Relaxed structures from a DFT study of a Si vacancy near the interface of pseudomorphic Si0.5Ge0.5 on Si(001)

They can include metastable forms and reference structures, such as a clean host or a free molecule. Learned potentials proposed many of the starting structures, and made any amorphous part.

A periodic cell (Ge60Si179, charge +1, net moment 1 μB), relaxed in r2SCAN:
239
Lattice="12.174 0 0 0 12.174 0 0 0 33.1968" pbc="T T T"
Ge 7.911 0.598 0.704
Si 11.592 1.822 0.686
Si 3.045 3.027 0.742
Si 6.673 4.266 0.68
Ge 10.347 5.473 0.674
Ge 1.834 6.674 0.717
Si 5.464 7.967 0.695
Ge 9.12 9.165 0.709
Ge 0.63 10.313 0.71
Si 4.269 11.573 0.736
Ge 0.024 0.024 2.12
Si 3.654 1.211 2.12
Ge 7.251 2.458 2.12
Ge 10.999 3.635 2.111
Si 2.411 4.827 2.118
Ge 6.068 6.111 2.059
Ge 9.79 7.321 2.136
Si 1.23 8.495 2.13
Si 4.89 9.762 2.107
Si 8.481 10.962 2.138
Si 1.864 0.616 3.521
Si 5.443 1.8 3.526
Ge 9.132 3.045 3.528
Si 0.63 4.266 3.534
Ge 4.221 5.489 3.509
Ge 7.9 6.73 3.519
Si 11.645 7.872 3.526
Ge 3.055 9.147 3.52
Si 6.68 10.363 3.517
Ge 10.322 11.553 3.516
Si 6.078 0.003 4.903
Ge 1.234 2.433 4.947
Ge 4.855 3.636 4.945
Si 0.027 6.066 4.916
Si 3.639 7.312 4.926
Si 7.279 8.555 4.896
Ge 10.999 9.692 4.909
Si 2.453 11.002 4.91
Ge 9.727 1.213 4.995
Ge 8.501 4.886 4.964
Si 7.85 0.618 6.326
Si 6.681 4.255 6.338
Ge 5.477 7.908 6.305
Ge 9.129 9.052 6.305
Si 4.258 11.6 6.274
Si 11.586 1.817 6.373
Si 3.042 3.063 6.38
Ge 10.391 5.473 6.366
Ge 1.845 6.664 6.352
Ge 0.638 10.416 6.35
Ge 3.655 1.208 7.747
Si 7.25 2.449 7.677
Si 10.99 3.612 7.733
Ge 4.846 9.793 7.702
Ge 8.56 10.952 7.677
Si 0.002 0.049 7.792
Si 2.466 4.843 7.783
Ge 6.082 6.064 7.778
Si 9.718 7.27 7.785
Ge 1.197 8.538 7.773
Si 5.513 1.845 9.125
Ge 9.107 2.999 9.066
Ge 6.72 10.388 9.131
Si 10.345 11.572 9.122
Si 1.82 0.62 9.173
Ge 0.607 4.239 9.178
Si 4.264 5.419 9.186
Si 7.921 6.695 9.165
Ge 11.51 7.931 9.218
Ge 3.057 9.157 9.2
Ge 6.492 0.178 10.549
Ge 9.352 1.065 10.539
Ge 8.485 4.829 10.534
Si 2.527 11.04 10.548
Si 1.148 2.38 10.581
Si 4.826 3.575 10.551
Si 0.015 6.09 10.578
Ge 3.681 7.255 10.593
Ge 7.346 8.546 10.581
Si 10.923 9.825 10.567
Ge 11.371 1.771 11.936
Ge 0.648 10.419 11.932
Ge 4.458 11.64 11.919
Si 2.997 2.997 11.955
Ge 6.734 3.937 11.995
Ge 10.32 5.567 11.953
Si 1.825 6.639 11.968
Si 5.548 7.814 11.969
Si 9.067 9.471 11.995
Si 3.691 1.229 13.341
Si 2.43 4.828 13.348
Ge 9.642 7.498 13.341
Ge 1.225 8.507 13.322
Ge 4.948 9.699 13.328
Si 12.119 0.013 13.376
Si 7.479 1.971 13.403
Ge 10.902 3.68 13.397
Ge 6.112 5.934 13.384
Si 8.422 11.428 13.381
Ge 1.831 0.616 14.709
Si 0.621 4.263 14.732
Ge 5.513 1.795 14.786
Si 9.085 3.017 14.784
Si 4.23 5.425 14.767
Si 7.914 6.669 14.764
Ge 11.536 7.975 14.779
Ge 3.082 9.089 14.765
Ge 6.753 10.418 14.779
Si 10.326 11.603 14.769
Si 8.511 4.859 16.141
Ge 9.765 1.24 16.214
Ge 1.232 2.467 16.17
Si 4.889 3.662 16.163
Ge 0 6.073 16.154
Si 3.67 7.247 16.157
Ge 7.323 8.498 16.175
Si 10.922 9.799 16.171
Ge 2.433 10.952 16.178
Si 6.048 12.161 16.24
Si 6.699 4.277 17.529
Si 10.325 5.449 17.534
Si 1.85 6.697 17.541
Si 5.454 7.902 17.545
Si 7.89 0.602 17.568
Si 11.595 1.841 17.6
Si 3.091 3.052 17.551
Si 9.155 9.137 17.565
Si 0.572 10.36 17.55
Si 4.254 11.562 17.597
Si 0.007 0.003 18.935
Si 3.652 1.227 18.931
Si 7.3 2.448 18.907
Si 10.957 3.663 18.931
Si 2.449 4.874 18.909
Si 6.09 6.09 18.91
Si 9.749 7.291 18.901
Si 1.21 8.522 18.895
Si 4.856 9.721 18.923
Si 8.514 10.955 18.923
Si 1.83 0.614 20.293
Si 5.483 1.837 20.281
Si 9.126 3.046 20.278
Si 0.62 4.27 20.276
Si 4.268 5.482 20.278
Si 7.919 6.699 20.267
Si 11.572 7.9 20.268
Si 3.028 9.129 20.277
Si 6.69 10.337 20.279
Si 10.344 11.568 20.281
Si 6.087 0 21.633
Si 9.734 1.22 21.641
Si 1.214 2.442 21.642
Si 4.87 3.659 21.643
Si 8.521 4.875 21.636
Si 0.008 6.089 21.643
Si 3.648 7.306 21.638
Si 7.306 8.518 21.639
Si 10.957 9.733 21.629
Si 2.436 10.957 21.643
Si 7.911 0.607 22.999
Si 11.561 1.831 23
Si 3.043 3.048 23
Si 6.698 4.266 23.001
Si 10.35 5.479 22.997
Si 1.83 6.697 23.006
Si 5.478 7.913 22.997
Si 9.134 9.128 22.997
Si 0.606 10.348 22.997
Si 4.264 11.567 22.999
Si 12.17 0.002 24.358
Si 3.652 1.221 24.357
Si 7.305 2.436 24.358
Si 10.955 3.656 24.362
Si 2.434 4.872 24.365
Si 6.086 6.09 24.362
Si 9.741 7.305 24.36
Si 1.216 8.526 24.362
Si 4.872 9.741 24.358
Si 8.523 10.956 24.358
Si 1.825 0.613 25.716
Si 5.479 1.827 25.717
Si 9.131 3.043 25.722
Si 0.607 4.266 25.723
Si 4.262 5.478 25.723
Si 7.915 6.696 25.722
Si 11.565 7.916 25.724
Si 3.045 9.134 25.717
Si 6.698 10.346 25.719
Si 10.347 11.567 25.721
Si 6.087 0.001 27.077
Si 9.739 1.219 27.085
Si 1.218 2.44 27.08
Si 4.872 3.651 27.082
Si 8.521 4.868 27.084
Si -0.001 6.092 27.086
Si 3.65 7.307 27.078
Si 7.305 8.522 27.081
Si 10.955 9.744 27.084
Si 2.436 10.963 27.075
Si 7.91 0.61 28.441
Si 11.57 1.829 28.442
Si 3.046 3.046 28.44
Si 6.697 4.257 28.445
Si 10.347 5.479 28.445
Si 1.827 6.702 28.443
Si 5.477 7.909 28.436
Si 9.127 9.134 28.445
Si 0.613 10.356 28.436
Si 4.262 11.568 28.436
Si 0.013 0.007 29.803
Si 3.652 1.219 29.8
Si 7.3 2.43 29.81
Si 10.96 3.653 29.805
Si 2.441 4.876 29.801
Si 6.081 6.084 29.8
Si 9.73 7.306 29.802
Si 1.219 8.535 29.799
Si 4.87 9.738 29.79
Si 8.52 10.964 29.806
Si 11.562 7.921 31.148
Si 1.84 0.607 31.175
Si 5.468 1.828 31.172
Si 9.133 3.038 31.162
Si 0.622 4.255 31.159
Si 4.262 5.48 31.172
Si 7.9 6.697 31.163
Si 3.051 9.136 31.159
Si 6.687 10.351 31.157
Si 10.358 11.576 31.154
Si 9.767 1.225 32.527
Si 1.238 2.438 32.538
Si 4.846 3.649 32.543
Si 8.486 4.858 32.511
Si 0.007 6.094 32.488
Si 3.67 7.32 32.522
Si 7.279 8.525 32.519
Si 10.958 9.75 32.504
Si 2.474 10.96 32.535
Si 6.058 12.166 32.523

A periodic cell (Ge60Si179, charge +2), relaxed in r2SCAN:
239
Lattice="12.174 0 0 0 12.174 0 0 0 33.1968" pbc="T T T"
Ge 7.914 0.595 0.703
Si 11.596 1.82 0.685
Si 3.047 3.026 0.742
Si 6.675 4.265 0.68
Ge 10.349 5.471 0.673
Ge 1.836 6.673 0.717
Si 5.463 7.965 0.694
Ge 9.12 9.163 0.708
Ge 0.631 10.31 0.709
Si 4.27 11.572 0.736
Ge 0.025 0.023 2.122
Si 3.655 1.21 2.121
Ge 7.251 2.457 2.12
Ge 11 3.635 2.112
Si 2.411 4.827 2.119
Ge 6.068 6.111 2.06
Ge 9.789 7.32 2.137
Si 1.229 8.495 2.132
Si 4.89 9.761 2.107
Si 8.481 10.961 2.139
Si 1.867 0.613 3.523
Si 5.446 1.798 3.528
Ge 9.135 3.042 3.528
Si 0.633 4.264 3.537
Ge 4.224 5.487 3.512
Ge 7.901 6.726 3.522
Si 11.645 7.869 3.527
Ge 3.057 9.145 3.521
Si 6.681 10.36 3.517
Ge 10.324 11.552 3.515
Si 6.079 0.001 4.906
Ge 1.235 2.431 4.949
Ge 4.855 3.633 4.949
Si 0.025 6.064 4.92
Si 3.638 7.312 4.929
Si 7.278 8.553 4.901
Ge 10.998 9.691 4.912
Si 2.454 11 4.913
Ge 9.729 1.212 4.998
Ge 8.499 4.883 4.968
Si 7.852 0.615 6.329
Si 6.682 4.251 6.345
Ge 5.478 7.905 6.31
Ge 9.13 9.05 6.308
Si 4.261 11.597 6.278
Si 11.587 1.815 6.377
Si 3.044 3.06 6.385
Ge 10.39 5.467 6.37
Ge 1.846 6.662 6.355
Ge 0.639 10.414 6.352
Si 7.251 2.444 7.686
Si 10.99 3.608 7.741
Ge 4.844 9.791 7.707
Ge 8.56 10.953 7.684
Si 0.004 0.048 7.795
Ge 3.656 1.205 7.752
Si 2.464 4.841 7.785
Ge 6.08 6.062 7.782
Si 9.717 7.268 7.787
Ge 1.196 8.536 7.774
Si 5.514 1.842 9.135
Ge 9.107 2.995 9.077
Ge 6.722 10.383 9.136
Si 10.349 11.568 9.127
Si 1.821 0.618 9.176
Ge 0.609 4.238 9.182
Si 4.264 5.417 9.189
Si 7.922 6.692 9.168
Ge 11.513 7.927 9.218
Ge 3.057 9.154 9.203
Ge 8.486 4.829 10.539
Si 2.521 11.037 10.55
Ge 6.482 0.169 10.562
Ge 9.365 1.062 10.553
Si 1.153 2.381 10.582
Si 4.824 3.575 10.553
Si 0.016 6.09 10.579
Ge 3.679 7.254 10.595
Ge 7.345 8.541 10.584
Si 10.924 9.819 10.568
Ge 11.383 1.774 11.939
Ge 0.647 10.416 11.934
Ge 4.448 11.634 11.923
Si 2.998 2.998 11.958
Ge 6.733 3.943 11.996
Ge 10.324 5.567 11.955
Si 1.826 6.638 11.97
Si 5.547 7.814 11.97
Si 9.071 9.465 11.995
Si 3.689 1.229 13.341
Si 2.43 4.829 13.349
Ge 9.643 7.496 13.341
Ge 1.224 8.507 13.322
Ge 4.945 9.697 13.328
Si 12.122 0.014 13.375
Si 7.478 1.977 13.395
Ge 10.904 3.682 13.397
Ge 6.11 5.936 13.384
Si 8.424 11.428 13.367
Ge 1.832 0.616 14.711
Si 0.624 4.264 14.733
Ge 5.515 1.796 14.781
Si 9.086 3.019 14.779
Si 4.23 5.426 14.767
Si 7.915 6.671 14.763
Ge 11.538 7.975 14.779
Ge 3.082 9.089 14.766
Ge 6.754 10.423 14.772
Si 10.326 11.608 14.763
Si 8.51 4.861 16.139
Ge 9.762 1.242 16.21
Ge 1.231 2.468 16.169
Si 4.889 3.664 16.16
Ge 12.173 6.075 16.154
Si 3.669 7.248 16.157
Ge 7.324 8.502 16.171
Si 10.918 9.802 16.165
Ge 2.433 10.953 16.177
Si 6.05 12.164 16.235
Si 3.093 3.052 17.548
Si 6.7 4.278 17.526
Si 10.325 5.451 17.532
Si 1.851 6.699 17.54
Si 5.456 7.905 17.542
Si 0.571 10.362 17.547
Si 7.89 0.604 17.565
Si 11.594 1.843 17.597
Si 9.155 9.141 17.562
Si 4.256 11.563 17.594
Si 0.004 0.005 18.932
Si 3.651 1.228 18.929
Si 7.299 2.45 18.905
Si 10.954 3.664 18.929
Si 2.448 4.875 18.907
Si 6.09 6.093 18.906
Si 9.747 7.294 18.898
Si 1.208 8.525 18.892
Si 4.856 9.724 18.921
Si 8.513 10.958 18.921
Si 1.83 0.615 20.29
Si 5.483 1.838 20.279
Si 9.125 3.047 20.277
Si 0.62 4.271 20.273
Si 4.269 5.484 20.275
Si 7.919 6.701 20.266
Si 11.571 7.902 20.266
Si 3.028 9.131 20.274
Si 6.69 10.339 20.277
Si 10.343 11.569 20.28
Si 6.085 0.003 21.632
Si 9.732 1.222 21.64
Si 1.212 2.444 21.64
Si 4.869 3.661 21.641
Si 8.52 4.877 21.635
Si 0.006 6.091 21.64
Si 3.646 7.308 21.635
Si 7.305 8.52 21.637
Si 10.955 9.735 21.627
Si 2.433 10.959 21.642
Si 7.911 0.608 22.998
Si 11.561 1.833 22.999
Si 3.042 3.05 22.998
Si 6.698 4.267 23
Si 10.35 5.481 22.996
Si 1.829 6.699 23.004
Si 5.478 7.914 22.996
Si 9.134 9.129 22.996
Si 0.605 10.349 22.995
Si 4.263 11.568 22.997
Si 12.168 0.004 24.357
Si 3.65 1.223 24.356
Si 7.303 2.438 24.358
Si 10.953 3.658 24.361
Si 2.433 4.874 24.364
Si 6.084 6.092 24.361
Si 9.74 7.307 24.36
Si 1.214 8.528 24.36
Si 4.87 9.743 24.357
Si 8.521 10.958 24.357
Si 1.825 0.614 25.715
Si 5.479 1.828 25.716
Si 9.131 3.044 25.721
Si 0.607 4.266 25.721
Si 4.262 5.479 25.722
Si 7.915 6.696 25.721
Si 11.565 7.917 25.723
Si 3.045 9.135 25.716
Si 6.697 10.347 25.718
Si 10.346 11.568 25.72
Si 6.086 0.003 27.076
Si 9.738 1.221 27.084
Si 1.217 2.442 27.079
Si 4.871 3.653 27.081
Si 8.52 4.87 27.083
Si 12.172 6.094 27.085
Si 3.648 7.309 27.077
Si 7.303 8.524 27.08
Si 10.953 9.746 27.084
Si 2.435 10.965 27.074
Si 7.91 0.61 28.44
Si 11.571 1.829 28.441
Si 3.047 3.046 28.439
Si 6.698 4.257 28.444
Si 10.348 5.479 28.443
Si 1.827 6.702 28.442
Si 5.477 7.909 28.435
Si 9.127 9.135 28.443
Si 0.613 10.356 28.435
Si 4.262 11.568 28.435
Si 0.013 0.009 29.803
Si 3.652 1.221 29.799
Si 7.299 2.431 29.809
Si 10.96 3.654 29.804
Si 2.44 4.876 29.799
Si 6.08 6.084 29.798
Si 9.729 7.307 29.801
Si 1.219 8.536 29.798
Si 4.869 9.739 29.789
Si 8.519 10.965 29.805
Si 11.563 7.92 31.147
Si 1.841 0.606 31.174
Si 5.469 1.827 31.171
Si 9.134 3.037 31.161
Si 0.624 4.254 31.158
Si 4.263 5.479 31.17
Si 7.901 6.697 31.161
Si 3.051 9.135 31.157
Si 6.688 10.35 31.156
Si 10.359 11.575 31.153
Si 9.768 1.225 32.527
Si 1.24 2.438 32.538
Si 4.846 3.649 32.542
Si 8.486 4.858 32.509
Si 0.007 6.094 32.488
Si 3.669 7.32 32.52
Si 7.279 8.525 32.518
Si 10.958 9.75 32.503
Si 2.475 10.959 32.534
Si 6.058 12.166 32.522

A periodic cell (Ge60Si179), relaxed in HSE06:
239
Lattice="12.174 0 0 0 12.174 0 0 0 33.1968" pbc="T T T"
Ge 7.907 0.598 0.695
Si 11.589 1.821 0.677
Si 3.04 3.023 0.734
Si 6.667 4.266 0.669
Ge 10.344 5.473 0.665
Ge 1.832 6.67 0.708
Si 5.461 7.97 0.686
Ge 9.117 9.166 0.701
Ge 0.628 10.311 0.702
Si 4.266 11.573 0.729
Ge 6.064 6.111 2.047
Ge 0.022 0.022 2.112
Si 3.65 1.209 2.111
Ge 7.246 2.458 2.111
Ge 10.998 3.633 2.102
Si 2.406 4.821 2.109
Ge 9.792 7.321 2.127
Si 1.231 8.492 2.121
Si 4.888 9.764 2.099
Si 8.477 10.962 2.129
Si 1.861 0.618 3.513
Si 5.436 1.8 3.518
Ge 9.127 3.047 3.523
Si 0.626 4.265 3.526
Ge 4.214 5.489 3.498
Ge 7.895 6.733 3.508
Si 11.648 7.869 3.518
Ge 3.052 9.148 3.514
Si 6.676 10.365 3.51
Ge 10.317 11.552 3.511
Si 6.073 0.004 4.892
Ge 1.233 2.433 4.942
Ge 4.85 3.636 4.936
Si 0.03 6.065 4.908
Si 3.637 7.311 4.919
Si 7.275 8.555 4.883
Ge 11.001 9.687 4.9
Si 2.45 11.005 4.902
Ge 9.724 1.212 4.989
Ge 8.501 4.891 4.955
Si 7.842 0.618 6.317
Si 6.677 4.26 6.325
Ge 5.473 7.909 6.298
Ge 9.126 9.046 6.293
Ge 0.635 10.42 6.347
Si 4.252 11.603 6.263
Si 11.584 1.816 6.367
Si 3.039 3.066 6.376
Ge 10.392 5.475 6.36
Ge 1.843 6.664 6.351
Ge 3.653 1.209 7.743
Si 7.244 2.455 7.658
Si 10.991 3.611 7.723
Ge 4.844 9.797 7.692
Ge 8.56 10.947 7.659
Si -0.001 0.052 7.792
Si 2.466 4.84 7.785
Ge 6.082 6.064 7.774
Si 9.716 7.268 7.783
Ge 1.195 8.541 7.775
Ge 9.1 3.001 9.046
Si 5.513 1.853 9.111
Ge 6.721 10.39 9.118
Si 10.338 11.571 9.11
Si 1.817 0.622 9.172
Ge 0.603 4.236 9.179
Si 4.264 5.414 9.187
Si 7.919 6.696 9.166
Ge 11.502 7.936 9.222
Ge 3.058 9.161 9.201
Ge 6.531 0.196 10.522
Ge 9.308 1.055 10.511
Ge 8.482 4.823 10.532
Si 2.544 11.052 10.55
Si 1.128 2.371 10.587
Si 4.821 3.566 10.552
Si 0.012 6.09 10.581
Ge 3.684 7.253 10.596
Ge 7.348 8.554 10.581
Si 10.921 9.837 10.57
Ge 11.332 1.762 11.939
Ge 0.653 10.428 11.932
Ge 4.49 11.653 11.921
Si 2.987 2.992 11.956
Ge 6.738 3.905 11.999
Ge 10.309 5.576 11.957
Si 1.823 6.636 11.971
Si 5.554 7.804 11.975
Si 9.057 9.503 11.999
Si 3.695 1.23 13.347
Ge 9.634 7.517 13.346
Ge 1.224 8.508 13.326
Ge 4.959 9.697 13.332
Si 12.11 0.012 13.384
Si 7.489 1.938 13.434
Ge 10.891 3.683 13.404
Si 2.429 4.824 13.352
Ge 6.117 5.915 13.391
Si 8.415 11.46 13.413
Ge 1.829 0.617 14.712
Si 0.618 4.26 14.736
Ge 5.511 1.79 14.806
Si 9.083 3.013 14.805
Si 4.227 5.42 14.776
Si 7.912 6.667 14.775
Ge 11.531 7.98 14.787
Ge 3.085 9.089 14.769
Ge 6.752 10.419 14.8
Si 10.326 11.605 14.789
Ge 9.77 1.24 16.236
Ge 1.235 2.467 16.18
Si 4.89 3.662 16.177
Si 8.51 4.858 16.154
Ge 12.172 6.073 16.161
Si 3.67 7.243 16.165
Ge 7.324 8.495 16.191
Si 10.919 9.8 16.188
Ge 2.431 10.951 16.188
Si 6.043 12.157 16.263
Si 6.698 4.28 17.543
Si 10.324 5.446 17.546
Si 1.849 6.696 17.55
Si 7.888 0.601 17.583
Si 11.6 1.842 17.619
Si 3.092 3.053 17.564
Si 5.45 7.898 17.558
Si 9.154 9.133 17.581
Si 0.569 10.359 17.564
Si 4.248 11.56 17.616
Si 0.009 0.001 18.95
Si 3.651 1.227 18.945
Si 7.3 2.448 18.917
Si 10.958 3.663 18.945
Si 2.45 4.874 18.92
Si 6.089 6.09 18.923
Si 9.75 7.288 18.913
Si 1.21 8.52 18.904
Si 4.854 9.718 18.936
Si 8.514 10.952 18.936
Si 1.83 0.613 20.304
Si 5.482 1.836 20.291
Si 9.125 3.045 20.287
Si 0.62 4.271 20.286
Si 4.266 5.481 20.288
Si 7.918 6.698 20.277
Si 11.572 7.898 20.277
Si 3.025 9.126 20.287
Si 6.688 10.335 20.288
Si 10.343 11.566 20.291
Si 9.733 1.218 21.648
Si 1.213 2.442 21.65
Si 8.521 4.873 21.643
Si 3.648 7.304 21.646
Si 7.306 8.516 21.647
Si 10.958 9.731 21.635
Si 6.086 12.172 21.64
Si 4.87 3.657 21.651
Si 0.009 6.088 21.651
Si 2.436 10.955 21.652
Si 7.91 0.605 23.004
Si 11.56 1.83 23.005
Si 3.041 3.047 23.006
Si 6.697 4.264 23.006
Si 10.35 5.478 23.001
Si 1.829 6.697 23.012
Si 5.477 7.912 23.002
Si 9.134 9.127 23.002
Si 0.604 10.347 23.002
Si 4.264 11.565 23.004
Si 12.17 0.001 24.36
Si 3.651 1.219 24.36
Si 7.304 2.434 24.361
Si 10.954 3.655 24.365
Si 2.434 4.87 24.368
Si 6.086 6.088 24.365
Si 9.741 7.303 24.363
Si 1.216 8.525 24.365
Si 4.872 9.739 24.361
Si 8.523 10.953 24.361
Si 1.824 0.612 25.717
Si 5.478 1.826 25.718
Si 9.129 3.042 25.723
Si 0.606 4.265 25.724
Si 4.261 5.477 25.724
Si 7.915 6.694 25.723
Si 11.564 7.915 25.724
Si 3.044 9.133 25.718
Si 6.697 10.345 25.72
Si 10.345 11.566 25.722
Si 9.738 1.217 27.084
Si 1.217 2.438 27.079
Si 4.872 3.649 27.081
Si 8.52 4.866 27.083
Si 12.172 6.09 27.085
Si 3.649 7.305 27.076
Si 7.304 8.52 27.08
Si 10.954 9.742 27.083
Si 2.435 10.961 27.073
Si 6.086 12.173 27.075
Si 7.908 0.608 28.438
Si 11.568 1.828 28.439
Si 3.045 3.045 28.438
Si 6.696 4.254 28.443
Si 10.346 5.477 28.442
Si 1.826 6.701 28.441
Si 5.475 7.907 28.433
Si 9.125 9.133 28.442
Si 0.612 10.355 28.433
Si 4.26 11.567 28.433
Si 0.012 0.005 29.798
Si 3.65 1.217 29.795
Si 7.298 2.427 29.806
Si 10.959 3.65 29.8
Si 2.44 4.874 29.796
Si 6.079 6.081 29.795
Si 9.728 7.303 29.797
Si 1.218 8.533 29.794
Si 4.868 9.735 29.784
Si 8.518 10.962 29.802
Si 11.559 7.921 31.14
Si 6.683 10.349 31.15
Si 10.356 11.576 31.146
Si 1.837 0.606 31.169
Si 5.463 1.826 31.165
Si 9.129 3.037 31.156
Si 0.62 4.253 31.152
Si 4.26 5.479 31.167
Si 7.897 6.696 31.156
Si 3.049 9.135 31.152
Si 9.767 1.223 32.518
Si 1.236 2.435 32.53
Si 4.841 3.646 32.535
Si 8.482 4.855 32.501
Si 0.004 6.092 32.477
Si 3.669 7.32 32.514
Si 7.277 8.524 32.51
Si 10.957 9.749 32.493
Si 2.474 10.958 32.526
Si 6.055 12.163 32.514
